Relaxed structures from a DFT study of the etch step (*Si)Si(OH)3 + H2O(g) + H2O(g) → *SiH + H2O(g) + Si(OH)4(g) (H2O breaking the last Si-Si back bond, with a second H2O as the proton's relay; once the site has reacted with 2 H2O) on Si0.5Ge0.5(100)-(2×1), with one H on each dimer atom

They can include metastable forms, forms that only their symmetry keeps from distorting, and reference structures, such as a clean host or a free molecule. Many lattices were held, and may come from another functional. Learned potentials proposed many of the starting structures, and made any amorphous part.

A slab (28 Ge, 32 H, 5 O and 28 Si atoms), relaxed in r2SCAN+rVV10 with the first 32 atoms held:
93
Lattice="11.0667 0 0 0 11.0667 0 0 0 27.5" pbc="T T F"
H 3.598 0.842 6.015
H 9.121 0.841 6.005
H 4.704 1.916 6.021
H 10.257 1.954 6.036
H 0.807 3.582 6.037
H 6.372 3.599 6.017
H 1.93 4.685 6.029
H 7.483 4.721 6.046
H 9.133 6.326 6.044
H 3.584 6.371 6
H 4.724 7.489 6.036
H 10.237 7.505 6.044
H 0.831 9.102 6.049
H 6.342 9.119 6.042
H 1.928 10.234 6.017
H 7.467 10.225 6.018
Ge 2.767 0 6.959
Ge 8.3 0 6.959
Si 0 2.767 6.959
Ge 5.533 2.767 6.959
Ge 2.767 5.533 6.959
Si 8.3 5.533 6.959
Si 0 8.3 6.959
Si 5.533 8.3 6.959
Si 1.383 1.383 8.343
Ge 6.917 1.383 8.343
Si 4.15 4.15 8.343
Ge 9.683 4.15 8.343
Si 1.383 6.917 8.343
Si 6.917 6.917 8.343
Ge 4.15 9.683 8.343
Ge 9.683 9.683 8.343
Si 2.73 2.809 9.672
Si 0.025 5.523 9.727
Ge 5.532 5.537 9.729
Ge 2.763 8.277 9.745
Si 8.264 8.277 9.694
Si 5.548 11.047 9.693
Ge 11.065 0.048 9.762
Ge 8.336 2.751 9.795
Ge 4.116 1.359 10.974
Si 1.387 4.151 11.12
Si 6.921 4.16 11.08
Ge 9.597 6.856 11.077
Si 1.393 9.693 11.052
Ge 6.908 9.671 11.119
Si 9.724 1.413 11.233
Ge 4.181 6.934 11.242
Ge 5.558 2.723 12.35
Ge 11.064 8.302 12.361
Si 2.755 11.055 12.358
Si 8.162 5.502 12.515
Si 0.06 2.799 12.556
Ge 2.742 5.506 12.629
Si 5.551 8.374 12.628
Ge 8.34 11.03 12.59
Si 1.455 1.311 13.806
Si 4.065 9.787 13.844
Ge 6.836 1.366 13.917
Ge 4.198 3.985 13.872
Ge 9.663 4.222 13.893
Si 6.954 6.989 13.95
Si 9.833 9.657 13.872
Ge 1.307 6.998 13.954
H 5.339 4.633 14.686
Si 4.989 0.438 15.131
Ge 3.253 2.156 15.146
Ge 8.893 7.857 15.094
Ge 2.255 8.905 15.149
Si 0.52 10.635 15.055
Si 10.549 6.061 15.162
Ge 8.338 2.712 15.268
O 4.081 6.537 15.619
Si 5.66 6.747 15.902
H 9.275 1.77 16.056
H 3.496 6.183 16.348
H 7.564 3.487 16.367
H 0.138 11.053 16.436
H 5.34 0.04 16.523
H 2.819 2.539 16.583
H 10.854 5.689 16.572
O 5.739 8.226 16.645
H 8.535 8.254 16.556
H 2.606 8.646 16.626
H 6.6 4.854 16.74
H 6.633 8.546 16.82
O 6.276 5.715 17.036
O 2.601 5.729 17.639
H 2.56 4.779 17.789
H 3.222 6.09 18.317
H 4.729 7.699 18.582
H 5.319 6.323 18.752
O 4.592 6.877 19.075

A slab (28 Ge, 32 H, 5 O and 28 Si atoms), relaxed in r2SCAN+rVV10 with the first 32 atoms held:
93
Lattice="11.0667 0 0 0 11.0667 0 0 0 27.5" pbc="T T F"
H 3.598 0.842 6.015
H 9.121 0.841 6.005
H 4.704 1.916 6.021
H 10.257 1.954 6.036
H 0.807 3.582 6.037
H 6.372 3.599 6.017
H 1.93 4.685 6.029
H 7.483 4.721 6.046
H 9.133 6.326 6.044
H 3.584 6.371 6
H 4.724 7.489 6.036
H 10.237 7.505 6.044
H 0.831 9.102 6.049
H 6.342 9.119 6.042
H 1.928 10.234 6.017
H 7.467 10.225 6.018
Ge 2.767 0 6.959
Ge 8.3 0 6.959
Si 0 2.767 6.959
Ge 5.533 2.767 6.959
Ge 2.767 5.533 6.959
Si 8.3 5.533 6.959
Si 0 8.3 6.959
Si 5.533 8.3 6.959
Si 1.383 1.383 8.343
Ge 6.917 1.383 8.343
Si 4.15 4.15 8.343
Ge 9.683 4.15 8.343
Si 1.383 6.917 8.343
Si 6.917 6.917 8.343
Ge 4.15 9.683 8.343
Ge 9.683 9.683 8.343
Si 2.733 2.807 9.668
Si 0.013 5.53 9.726
Ge 5.535 5.537 9.728
Ge 2.768 8.276 9.743
Si 8.263 8.276 9.698
Si 5.553 11.038 9.698
Ge 11.064 0.048 9.759
Ge 8.334 2.756 9.797
Ge 4.125 1.361 10.972
Si 1.4 9.697 11.042
Si 1.37 4.143 11.1
Si 6.939 4.186 11.087
Ge 9.584 6.855 11.093
Ge 6.905 9.654 11.135
Si 9.718 1.407 11.228
Ge 4.198 6.944 11.241
Ge 5.587 2.723 12.332
Ge 0 8.31 12.347
Si 2.76 11.056 12.35
Si 0.053 2.794 12.544
Ge 2.732 5.502 12.582
Si 8.134 5.54 12.562
Ge 8.342 11.021 12.59
Si 5.58 8.342 12.673
Si 1.447 1.306 13.789
Ge 4.176 3.953 13.821
Si 4.07 9.789 13.836
Ge 6.847 1.37 13.916
Ge 9.662 4.218 13.874
Ge 1.315 7.005 13.929
Si 9.832 9.64 13.872
Si 6.888 6.932 14.1
H 5.246 4.71 14.647
H 4.049 6.147 15.012
Si 0.515 10.633 15.04
Si 4.974 0.466 15.112
Ge 3.229 2.161 15.132
Si 10.575 6.043 15.136
Ge 8.913 7.83 15.1
Ge 2.257 8.914 15.144
Ge 8.35 2.715 15.267
H 6.466 8.94 15.842
O 4.11 6.536 15.891
H 9.298 1.772 16.039
Si 5.648 6.899 16.334
H 7.563 3.483 16.354
H 0.153 11.056 16.424
H 5.324 0.094 16.512
H 10.914 5.665 16.539
O 5.957 8.527 16.548
H 2.81 2.561 16.562
H 7.143 5.241 16.558
H 8.664 8.239 16.576
H 2.603 8.65 16.619
O 6.591 5.795 17.123
O 4.817 7.121 18.127
H 6.535 9.06 18.286
H 4.715 6.246 18.519
H 5.409 7.658 18.729
O 6.444 8.839 19.233
H 7.317 8.54 19.509

A slab (28 Ge, 32 H, 5 O and 28 Si atoms), relaxed in r2SCAN+rVV10 with the first 32 atoms held:
93
Lattice="11.0667 0 0 0 11.0667 0 0 0 27.5" pbc="T T F"
H 3.598 0.842 6.015
H 9.121 0.841 6.005
H 4.704 1.916 6.021
H 10.257 1.954 6.036
H 0.807 3.582 6.037
H 6.372 3.599 6.017
H 1.93 4.685 6.029
H 7.483 4.721 6.046
H 9.133 6.326 6.044
H 3.584 6.371 6
H 4.724 7.489 6.036
H 10.237 7.505 6.044
H 0.831 9.102 6.049
H 6.342 9.119 6.042
H 1.928 10.234 6.017
H 7.467 10.225 6.018
Ge 2.767 0 6.959
Ge 8.3 0 6.959
Si 0 2.767 6.959
Ge 5.533 2.767 6.959
Ge 2.767 5.533 6.959
Si 8.3 5.533 6.959
Si 0 8.3 6.959
Si 5.533 8.3 6.959
Si 1.383 1.383 8.343
Ge 6.917 1.383 8.343
Si 4.15 4.15 8.343
Ge 9.683 4.15 8.343
Si 1.383 6.917 8.343
Si 6.917 6.917 8.343
Ge 4.15 9.683 8.343
Ge 9.683 9.683 8.343
Si 2.732 2.807 9.669
Si 0.013 5.529 9.727
Ge 5.535 5.538 9.729
Ge 2.768 8.276 9.743
Si 8.264 8.275 9.698
Si 5.553 11.039 9.698
Ge 11.064 0.048 9.759
Ge 8.334 2.757 9.796
Ge 4.124 1.361 10.972
Si 1.401 9.697 11.042
Si 1.369 4.143 11.102
Si 6.94 4.187 11.087
Ge 9.585 6.854 11.094
Ge 6.905 9.654 11.134
Si 9.718 1.407 11.228
Ge 4.197 6.944 11.242
Ge 5.588 2.724 12.331
Ge 0.003 8.309 12.346
Si 2.759 11.057 12.351
Si 0.052 2.793 12.546
Ge 2.732 5.502 12.583
Si 8.134 5.54 12.563
Ge 8.342 11.021 12.588
Si 5.58 8.343 12.672
Si 1.446 1.305 13.794
Ge 4.176 3.954 13.82
Si 4.071 9.789 13.835
Ge 6.847 1.369 13.914
Ge 9.659 4.216 13.878
Ge 1.316 7.002 13.933
Si 9.833 9.641 13.869
Si 6.884 6.931 14.099
H 5.243 4.714 14.646
Si 0.515 10.63 15.043
Si 4.974 0.465 15.111
Ge 3.231 2.162 15.132
Si 10.57 6.046 15.137
H 4.043 6.114 15.08
Ge 8.911 7.832 15.093
Ge 2.259 8.913 15.145
Ge 8.342 2.717 15.27
H 6.454 8.953 15.824
O 4.128 6.504 15.957
H 9.281 1.775 16.057
H 7.542 3.489 16.344
Si 5.671 6.907 16.349
H 0.148 11.045 16.429
H 5.325 0.093 16.51
H 7.207 5.286 16.545
H 10.892 5.68 16.548
O 5.966 8.537 16.543
H 2.818 2.565 16.563
H 8.675 8.242 16.572
H 2.611 8.648 16.619
O 6.666 5.835 17.125
O 4.888 7.14 18.156
H 6.869 8.83 18.295
H 4.645 6.276 18.508
H 5.603 7.525 18.744
H 7.696 7.844 19.115
O 6.922 8.416 19.175

A slab (28 Ge, 32 H, 5 O and 28 Si atoms), relaxed in r2SCAN+rVV10 with the first 32 atoms held:
93
Lattice="11.0667 0 0 0 11.0667 0 0 0 27.5" pbc="T T F"
H 3.598 0.842 6.015
H 9.121 0.841 6.005
H 4.704 1.916 6.021
H 10.257 1.954 6.036
H 0.807 3.582 6.037
H 6.372 3.599 6.017
H 1.93 4.685 6.029
H 7.483 4.721 6.046
H 9.133 6.326 6.044
H 3.584 6.371 6
H 4.724 7.489 6.036
H 10.237 7.505 6.044
H 0.831 9.102 6.049
H 6.342 9.119 6.042
H 1.928 10.234 6.017
H 7.467 10.225 6.018
Ge 2.767 0 6.959
Ge 8.3 0 6.959
Si 0 2.767 6.959
Ge 5.533 2.767 6.959
Ge 2.767 5.533 6.959
Si 8.3 5.533 6.959
Si 0 8.3 6.959
Si 5.533 8.3 6.959
Si 1.383 1.383 8.343
Ge 6.917 1.383 8.343
Si 4.15 4.15 8.343
Ge 9.683 4.15 8.343
Si 1.383 6.917 8.343
Si 6.917 6.917 8.343
Ge 4.15 9.683 8.343
Ge 9.683 9.683 8.343
Si 2.737 2.805 9.678
Si 0.039 5.52 9.705
Ge 5.529 5.534 9.729
Ge 2.763 8.271 9.747
Si 8.266 8.28 9.692
Si 5.545 11.058 9.709
Ge 11.064 0.046 9.762
Ge 8.327 2.749 9.793
Ge 4.139 1.396 11.018
Ge 9.632 6.854 11.039
Si 1.372 4.138 11.104
Si 6.94 4.181 11.081
Ge 6.882 9.647 11.126
Si 1.398 9.695 11.052
Si 9.714 1.406 11.227
Ge 4.179 6.927 11.247
Ge 5.569 2.799 12.419
Ge 11.051 8.313 12.36
Si 2.769 11.045 12.358
Si 0.052 2.787 12.546
Si 8.198 5.548 12.466
Ge 2.705 5.496 12.611
Ge 8.318 11.023 12.572
Si 5.603 8.283 12.657
Si 1.415 1.265 13.791
Si 4.071 9.726 13.819
Ge 6.859 1.384 13.926
Ge 4.114 4 13.936
Ge 9.65 4.215 13.857
Si 9.77 9.628 13.879
Si 6.861 6.753 13.98
Ge 1.279 6.99 13.952
H 5.025 4.777 14.904
Ge 8.773 7.778 15.004
Si 0.467 10.603 15.041
Si 4.965 0.431 15.052
Ge 3.189 2.112 15.143
Si 10.512 6.049 15.148
Ge 2.225 8.908 15.139
Ge 8.353 2.726 15.285
H 5.127 6.841 15.351
H 9.326 1.766 16.012
O 4.518 7.048 16.117
H 7.598 3.488 16.391
H 6.729 5.531 16.436
H 0.131 11.025 16.435
H 5.285 0.044 16.486
H 8.482 8.187 16.522
H 2.806 2.446 16.612
H 10.818 5.693 16.566
H 2.543 8.676 16.631
H 7.349 8.869 17.027
H 6.097 9.934 16.992
O 6.327 5.473 17.323
Si 4.938 6.291 17.472
O 6.619 9.315 17.571
H 3.558 4.578 17.86
H 5.978 8.569 18.015
O 3.798 5.432 18.231
O 5.176 7.576 18.541
H 5.234 7.374 19.48

A slab (28 Ge, 32 H, 5 O and 28 Si atoms), relaxed in r2SCAN+rVV10 with the first 32 atoms held:
93
Lattice="11.0667 0 0 0 11.0667 0 0 0 27.5" pbc="T T F"
H 3.598 0.842 6.015
H 9.121 0.841 6.005
H 4.704 1.916 6.021
H 10.257 1.954 6.036
H 0.807 3.582 6.037
H 6.372 3.599 6.017
H 1.93 4.685 6.029
H 7.483 4.721 6.046
H 9.133 6.326 6.044
H 3.584 6.371 6
H 4.724 7.489 6.036
H 10.237 7.505 6.044
H 0.831 9.102 6.049
H 6.342 9.119 6.042
H 1.928 10.234 6.017
H 7.467 10.225 6.018
Ge 2.767 0 6.959
Ge 8.3 0 6.959
Si 0 2.767 6.959
Ge 5.533 2.767 6.959
Ge 2.767 5.533 6.959
Si 8.3 5.533 6.959
Si 0 8.3 6.959
Si 5.533 8.3 6.959
Si 1.383 1.383 8.343
Ge 6.917 1.383 8.343
Si 4.15 4.15 8.343
Ge 9.683 4.15 8.343
Si 1.383 6.917 8.343
Si 6.917 6.917 8.343
Ge 4.15 9.683 8.343
Ge 9.683 9.683 8.343
Si 2.735 2.806 9.675
Si 0.035 5.521 9.708
Ge 5.53 5.533 9.729
Ge 2.764 8.272 9.747
Si 8.265 8.283 9.695
Si 5.548 11.053 9.706
Ge 11.064 0.046 9.761
Ge 8.327 2.75 9.794
Ge 4.134 1.387 11.003
Ge 9.625 6.855 11.045
Si 1.371 4.138 11.105
Si 6.939 4.18 11.084
Si 1.396 9.695 11.052
Ge 6.887 9.653 11.134
Si 9.715 1.406 11.228
Ge 4.185 6.932 11.245
Ge 5.56 2.784 12.399
Ge 11.052 8.311 12.362
Si 2.77 11.046 12.353
Si 0.056 2.782 12.548
Si 8.186 5.556 12.476
Ge 2.713 5.495 12.604
Ge 8.328 11.027 12.588
Si 5.61 8.286 12.661
Si 1.431 1.272 13.794
Ge 9.657 4.223 13.849
Si 4.079 9.734 13.811
Ge 6.846 1.385 13.928
Ge 4.124 3.997 13.918
Ge 1.292 6.99 13.949
Si 9.781 9.626 13.889
Si 6.85 6.76 14.003
H 5.094 4.798 14.806
Ge 8.78 7.775 15.011
Si 0.482 10.607 15.044
Si 4.962 0.43 15.069
Si 10.524 6.051 15.144
Ge 2.243 8.907 15.134
Ge 3.199 2.128 15.155
Ge 8.266 2.824 15.275
H 5.263 6.699 15.477
H 9.125 1.968 16.237
H 7.424 3.746 16.2
O 4.557 6.945 16.154
H 0.142 11.037 16.435
H 5.3 0.011 16.488
H 8.509 8.181 16.536
H 2.793 2.464 16.61
H 10.841 5.688 16.561
H 2.576 8.666 16.623
H 5.922 4.509 16.977
H 7.304 8.742 17.01
H 5.984 9.711 16.98
O 5.238 4.729 17.624
Si 4.509 6.171 17.556
O 6.536 9.123 17.553
H 2.422 5.425 17.86
H 5.965 8.325 17.996
O 3.042 6.061 18.228
O 5.299 7.264 18.57
H 5.313 7.109 19.518

A slab (28 Ge, 32 H, 5 O and 28 Si atoms), relaxed in r2SCAN+rVV10 with the first 32 atoms held:
93
Lattice="11.0667 0 0 0 11.0667 0 0 0 27.5" pbc="T T F"
H 3.598 0.842 6.015
H 9.121 0.841 6.005
H 4.704 1.916 6.021
H 10.257 1.954 6.036
H 0.807 3.582 6.037
H 6.372 3.599 6.016
H 1.93 4.685 6.029
H 7.483 4.721 6.046
H 9.133 6.326 6.044
H 3.584 6.371 6
H 4.724 7.489 6.036
H 10.237 7.505 6.044
H 0.831 9.102 6.049
H 6.342 9.119 6.042
H 1.928 10.234 6.016
H 7.467 10.225 6.018
Ge 2.767 0 6.959
Ge 8.3 0 6.959
Si 0 2.767 6.959
Ge 5.533 2.767 6.959
Ge 2.767 5.533 6.959
Si 8.3 5.533 6.959
Si 0 8.3 6.959
Si 5.533 8.3 6.959
Si 1.383 1.383 8.343
Ge 6.917 1.383 8.343
Si 4.15 4.15 8.343
Ge 9.683 4.15 8.343
Si 1.383 6.917 8.343
Si 6.917 6.917 8.343
Ge 4.15 9.683 8.343
Ge 9.683 9.683 8.343
Si 2.741 2.801 9.675
Si 0.039 5.518 9.697
Ge 5.53 5.536 9.728
Ge 2.758 8.276 9.745
Si 8.26 8.288 9.69
Si 5.544 11.06 9.72
Ge 11.063 0.047 9.763
Ge 8.328 2.743 9.796
Ge 4.143 1.409 11.032
Ge 9.651 6.879 11.017
Si 1.361 4.126 11.091
Si 6.935 4.177 11.077
Si 1.406 9.706 11.054
Ge 6.895 9.657 11.145
Si 9.706 1.394 11.236
Ge 4.168 6.923 11.24
Ge 5.575 2.813 12.443
Si 8.25 5.532 12.416
Ge 11.054 8.329 12.358
Si 2.778 11.05 12.364
Si 0.058 2.765 12.544
Ge 2.686 5.489 12.583
Ge 8.319 11.029 12.621
Si 5.541 8.332 12.652
Si 1.431 1.262 13.798
Ge 9.682 4.223 13.842
Ge 4.066 4.001 13.928
Si 7.026 6.933 13.864
Ge 1.281 6.987 13.925
Si 9.78 9.608 13.907
Si 4.086 9.782 13.861
Ge 6.828 1.385 13.967
H 6.27 6.038 14.774
H 4.881 4.87 14.917
Si 10.537 6.047 15.148
Ge 8.839 7.803 15.148
Ge 2.247 8.887 15.119
Si 0.486 10.596 15.055
Si 4.968 0.447 15.167
Ge 3.184 2.119 15.17
Ge 8.289 2.828 15.265
H 9.157 2.004 16.242
H 7.472 3.806 16.153
H 3.802 5.542 16.393
O 5.558 8.303 16.399
H 0.151 11.016 16.448
H 10.886 5.64 16.54
H 5.307 0.068 16.564
H 2.718 2.504 16.587
H 8.444 8.184 16.589
H 2.609 8.548 16.586
H 4.65 8.093 16.652
H 6.07 7.657 16.911
H 6.047 3.439 17.111
O 3.873 5.846 17.306
O 5.292 3.596 17.693
O 6.39 6.053 18.023
Si 5.043 5.129 18.186
H 7.066 5.975 18.701
O 4.639 5.154 19.756
H 3.947 4.561 20.055

A slab (28 Ge, 32 H, 5 O and 28 Si atoms), relaxed in r2SCAN+rVV10 with the first 32 atoms held:
93
Lattice="11.0667 0 0 0 11.0667 0 0 0 27.5" pbc="T T F"
H 3.598 0.842 6.015
H 9.121 0.841 6.005
H 4.704 1.916 6.021
H 10.257 1.954 6.036
H 0.807 3.582 6.037
H 6.372 3.599 6.017
H 1.93 4.685 6.029
H 7.483 4.721 6.046
H 9.133 6.326 6.044
H 3.584 6.371 6
H 4.724 7.489 6.036
H 10.237 7.505 6.044
H 0.831 9.102 6.049
H 6.342 9.119 6.042
H 1.928 10.234 6.017
H 7.467 10.225 6.018
Ge 2.767 0 6.959
Ge 8.3 0 6.959
Si 0 2.767 6.959
Ge 5.533 2.767 6.959
Ge 2.767 5.533 6.959
Si 8.3 5.533 6.959
Si 0 8.3 6.959
Si 5.533 8.3 6.959
Si 1.383 1.383 8.343
Ge 6.917 1.383 8.343
Si 4.15 4.15 8.343
Ge 9.683 4.15 8.343
Si 1.383 6.917 8.343
Si 6.917 6.917 8.343
Ge 4.15 9.683 8.343
Ge 9.683 9.683 8.343
Si 2.731 2.809 9.671
Si 0.024 5.523 9.727
Ge 5.534 5.536 9.73
Ge 2.764 8.276 9.744
Si 8.265 8.275 9.694
Si 5.548 11.046 9.694
Ge 11.065 0.047 9.762
Ge 8.335 2.752 9.795
Ge 4.119 1.363 10.975
Si 1.387 4.15 11.118
Si 6.923 4.16 11.083
Ge 9.595 6.854 11.079
Si 1.395 9.693 11.051
Ge 6.909 9.668 11.118
Si 9.724 1.414 11.232
Ge 4.183 6.934 11.24
Ge 5.558 2.727 12.356
Ge 0 8.299 12.358
Si 2.756 11.06 12.355
Si 8.158 5.504 12.523
Si 0.061 2.799 12.555
Ge 2.746 5.502 12.625
Si 5.553 8.371 12.629
Ge 8.341 11.028 12.585
Si 1.46 1.316 13.806
Si 4.07 9.791 13.836
Ge 6.84 1.363 13.915
Ge 4.197 3.988 13.882
Ge 9.664 4.221 13.895
Ge 1.311 6.99 13.947
Si 9.83 9.65 13.867
Si 6.938 6.982 13.966
H 5.333 4.659 14.682
Si 0.516 10.636 15.042
Si 4.988 0.44 15.129
Ge 8.892 7.851 15.094
Ge 2.249 8.91 15.121
Ge 3.253 2.158 15.158
Si 10.554 6.06 15.163
Ge 8.358 2.69 15.268
O 4.114 6.474 15.792
H 9.314 1.729 16.01
Si 5.707 6.714 15.965
H 7.604 3.428 16.401
H 0.151 11.037 16.434
H 5.34 0.036 16.522
H 2.823 2.539 16.593
H 10.87 5.692 16.572
H 3.596 6.397 16.643
H 8.559 8.257 16.559
H 2.595 8.66 16.601
O 5.809 8.222 16.672
H 6.716 4.853 16.764
H 6.713 8.495 16.877
O 6.437 5.731 17.053
H 4.722 8.665 18.039
O 2.861 6.405 18.125
H 3.228 7.24 18.503
H 3.184 5.701 18.696
H 3.593 9.513 18.66
O 4.108 8.712 18.801

A slab (28 Ge, 32 H, 5 O and 28 Si atoms), relaxed in r2SCAN+rVV10 with the first 32 atoms held:
93
Lattice="11.0667 0 0 0 11.0667 0 0 0 27.5" pbc="T T F"
H 3.598 0.842 6.015
H 9.121 0.841 6.005
H 4.704 1.916 6.021
H 10.257 1.954 6.036
H 0.807 3.582 6.037
H 6.372 3.599 6.017
H 1.93 4.685 6.029
H 7.483 4.721 6.046
H 9.133 6.326 6.044
H 3.584 6.371 6
H 4.724 7.489 6.036
H 10.237 7.505 6.044
H 0.831 9.102 6.049
H 6.342 9.119 6.042
H 1.928 10.234 6.017
H 7.467 10.225 6.018
Ge 2.767 0 6.959
Ge 8.3 0 6.959
Si 0 2.767 6.959
Ge 5.533 2.767 6.959
Ge 2.767 5.533 6.959
Si 8.3 5.533 6.959
Si 0 8.3 6.959
Si 5.533 8.3 6.959
Si 1.383 1.383 8.343
Ge 6.917 1.383 8.343
Si 4.15 4.15 8.343
Ge 9.683 4.15 8.343
Si 1.383 6.917 8.343
Si 6.917 6.917 8.343
Ge 4.15 9.683 8.343
Ge 9.683 9.683 8.343
Si 2.732 2.808 9.672
Si 0.025 5.523 9.725
Ge 5.534 5.537 9.729
Ge 2.763 8.277 9.745
Si 8.262 8.277 9.695
Si 5.548 11.047 9.695
Ge 11.065 0.048 9.762
Ge 8.336 2.751 9.794
Ge 4.12 1.361 10.979
Si 1.385 4.149 11.115
Si 6.922 4.159 11.079
Ge 9.596 6.856 11.076
Si 1.395 9.695 11.051
Ge 6.908 9.671 11.123
Si 9.725 1.412 11.232
Ge 4.183 6.935 11.24
Ge 5.563 2.725 12.355
Ge 11.061 8.307 12.357
Si 2.758 11.055 12.361
Si 8.17 5.494 12.514
Si 0.063 2.797 12.553
Ge 2.741 5.504 12.618
Si 5.552 8.371 12.634
Ge 8.335 11.037 12.592
Si 1.458 1.314 13.806
Ge 6.85 1.383 13.927
Ge 4.194 3.989 13.868
Ge 9.661 4.204 13.894
Ge 1.311 7.003 13.941
Si 9.829 9.659 13.87
Si 4.07 9.791 13.851
Si 6.956 6.975 13.95
H 5.317 4.661 14.683
Si 4.995 0.45 15.127
Ge 3.254 2.162 15.15
Si 10.554 6.054 15.142
Ge 8.897 7.85 15.089
Ge 2.25 8.91 15.145
Si 0.515 10.639 15.05
Ge 8.32 2.744 15.304
O 4.061 6.539 15.709
Si 5.671 6.728 15.904
H 9.269 1.783 16.058
H 7.55 3.565 16.35
H 3.642 6.044 16.443
H 0.139 11.049 16.436
H 5.342 0.057 16.524
H 2.821 2.544 16.586
H 10.873 5.695 16.557
H 8.535 8.242 16.554
O 5.747 8.262 16.569
H 2.581 8.648 16.628
H 6.638 8.617 16.677
O 6.28 5.657 16.984
H 5.611 5.195 17.51
O 3.617 5.394 18.127
H 4.695 8.191 18.089
H 2.846 4.967 18.511
H 3.709 6.282 18.554
O 4.209 7.903 18.89
H 4.864 7.942 19.594

A slab (28 Ge, 32 H, 5 O and 28 Si atoms), relaxed in r2SCAN+rVV10 with the first 32 atoms held:
93
Lattice="11.0667 0 0 0 11.0667 0 0 0 27.5" pbc="T T F"
H 3.598 0.842 6.015
H 9.121 0.841 6.005
H 4.704 1.916 6.021
H 10.257 1.954 6.036
H 0.807 3.582 6.037
H 6.372 3.599 6.017
H 1.93 4.685 6.029
H 7.483 4.721 6.046
H 9.133 6.326 6.044
H 3.584 6.371 6
H 4.724 7.489 6.036
H 10.237 7.505 6.044
H 0.831 9.102 6.049
H 6.342 9.119 6.042
H 1.928 10.234 6.017
H 7.467 10.225 6.018
Ge 2.767 0 6.959
Ge 8.3 0 6.959
Si 0 2.767 6.959
Ge 5.533 2.767 6.959
Ge 2.767 5.533 6.959
Si 8.3 5.533 6.959
Si 0 8.3 6.959
Si 5.533 8.3 6.959
Si 1.383 1.383 8.343
Ge 6.917 1.383 8.343
Si 4.15 4.15 8.343
Ge 9.683 4.15 8.343
Si 1.383 6.917 8.343
Si 6.917 6.917 8.343
Ge 4.15 9.683 8.343
Ge 9.683 9.683 8.343
Si 2.732 2.808 9.672
Si 0.023 5.523 9.727
Ge 5.534 5.536 9.729
Ge 2.763 8.277 9.742
Si 8.266 8.273 9.695
Si 5.549 11.046 9.695
Ge 11.064 0.048 9.762
Ge 8.334 2.753 9.795
Ge 4.123 1.364 10.978
Si 1.395 9.693 11.049
Si 1.381 4.145 11.116
Si 6.923 4.165 11.084
Ge 9.596 6.851 11.084
Ge 6.912 9.667 11.119
Si 9.723 1.413 11.232
Ge 4.181 6.935 11.237
Ge 5.564 2.729 12.36
Ge 0.001 8.301 12.358
Si 2.758 11.056 12.353
Si 8.161 5.499 12.53
Si 0.054 2.801 12.559
Ge 2.736 5.503 12.614
Si 5.552 8.371 12.627
Ge 8.338 11.031 12.587
Si 1.454 1.309 13.8
Si 4.073 9.789 13.836
Ge 6.851 1.377 13.923
Ge 4.19 3.996 13.87
Ge 9.65 4.206 13.911
Ge 1.307 6.988 13.949
Si 9.83 9.652 13.868
Si 6.935 6.983 13.961
H 5.308 4.694 14.672
Si 0.52 10.629 15.048
Si 4.998 0.441 15.122
Ge 3.254 2.152 15.137
Ge 8.89 7.855 15.094
Ge 2.256 8.906 15.126
Si 10.544 6.057 15.159
Ge 8.37 2.672 15.305
H 9.364 1.659 15.92
O 4.178 6.295 16.034
Si 5.784 6.68 15.993
H 0.163 11.029 16.441
H 5.339 0.046 16.52
H 7.663 3.39 16.463
H 2.8 2.514 16.576
H 10.868 5.702 16.571
H 8.545 8.264 16.554
H 2.616 8.636 16.6
O 5.753 8.198 16.673
H 3.744 6.754 16.792
H 6.619 8.6 16.806
O 6.667 5.669 16.922
H 4.099 4.676 17.237
H 6.154 5.052 17.474
O 4.485 4.378 18.08
H 4.217 3.458 18.177
H 4.434 7.749 18.482
O 3.65 7.189 18.563
H 3.973 6.343 18.907

A slab (28 Ge, 32 H, 5 O and 28 Si atoms), relaxed in r2SCAN+rVV10 with the first 32 atoms held:
93
Lattice="11.0667 0 0 0 11.0667 0 0 0 27.5" pbc="T T F"
H 3.598 0.842 6.015
H 9.121 0.841 6.005
H 4.704 1.916 6.021
H 10.257 1.954 6.036
H 0.807 3.582 6.037
H 6.372 3.599 6.017
H 1.93 4.685 6.029
H 7.483 4.721 6.046
H 9.133 6.326 6.044
H 3.584 6.371 6
H 4.724 7.489 6.036
H 10.237 7.505 6.044
H 0.831 9.102 6.049
H 6.342 9.119 6.042
H 1.928 10.234 6.017
H 7.467 10.225 6.018
Ge 2.767 0 6.959
Ge 8.3 0 6.959
Si 0 2.767 6.959
Ge 5.533 2.767 6.959
Ge 2.767 5.533 6.959
Si 8.3 5.533 6.959
Si 0 8.3 6.959
Si 5.533 8.3 6.959
Si 1.383 1.383 8.343
Ge 6.917 1.383 8.343
Si 4.15 4.15 8.343
Ge 9.683 4.15 8.343
Si 1.383 6.917 8.343
Si 6.917 6.917 8.343
Ge 4.15 9.683 8.343
Ge 9.683 9.683 8.343
Si 2.73 2.809 9.671
Si 0.025 5.522 9.726
Ge 5.532 5.538 9.729
Ge 2.763 8.278 9.745
Si 8.264 8.276 9.694
Si 5.549 11.046 9.692
Ge -0.001 0.048 9.762
Ge 8.335 2.753 9.794
Ge 4.117 1.358 10.972
Si 1.389 4.152 11.118
Si 6.921 4.161 11.08
Ge 9.597 6.855 11.077
Si 1.395 9.695 11.053
Ge 6.909 9.67 11.119
Si 9.725 1.414 11.231
Ge 4.182 6.936 11.242
Ge 5.554 2.724 12.346
Ge 0 8.302 12.359
Si 2.757 11.057 12.36
Si 8.16 5.505 12.515
Si 0.065 2.798 12.553
Ge 2.746 5.504 12.627
Si 5.552 8.374 12.63
Ge 8.342 11.03 12.584
Si 1.462 1.317 13.81
Si 4.07 9.791 13.847
Ge 6.835 1.365 13.908
Ge 4.199 3.987 13.873
Ge 9.668 4.225 13.885
Ge 1.312 6.997 13.949
Si 9.834 9.656 13.868
Si 6.95 6.989 13.955
H 5.349 4.642 14.663
Si 4.994 0.442 15.134
Ge 8.893 7.858 15.093
Ge 2.253 8.911 15.141
Si 0.518 10.639 15.051
Ge 3.26 2.161 15.154
Si 10.551 6.064 15.156
Ge 8.351 2.702 15.253
O 4.087 6.514 15.643
Si 5.663 6.747 15.916
H 9.293 1.756 16.031
H 7.587 3.461 16.374
H 3.477 6.29 16.404
H 0.136 11.049 16.435
H 5.356 0.05 16.526
H 2.826 2.546 16.589
H 6.825 4.934 16.608
H 10.853 5.691 16.566
H 8.548 8.253 16.557
H 2.604 8.652 16.621
O 5.74 8.214 16.655
H 6.618 8.494 16.936
O 6.306 5.656 16.992
O 2.528 5.769 17.616
H 3.161 5.208 18.13
H 5.233 4.773 18.187
H 2.253 6.473 18.21
H 4.524 3.433 18.485
O 4.526 4.365 18.726
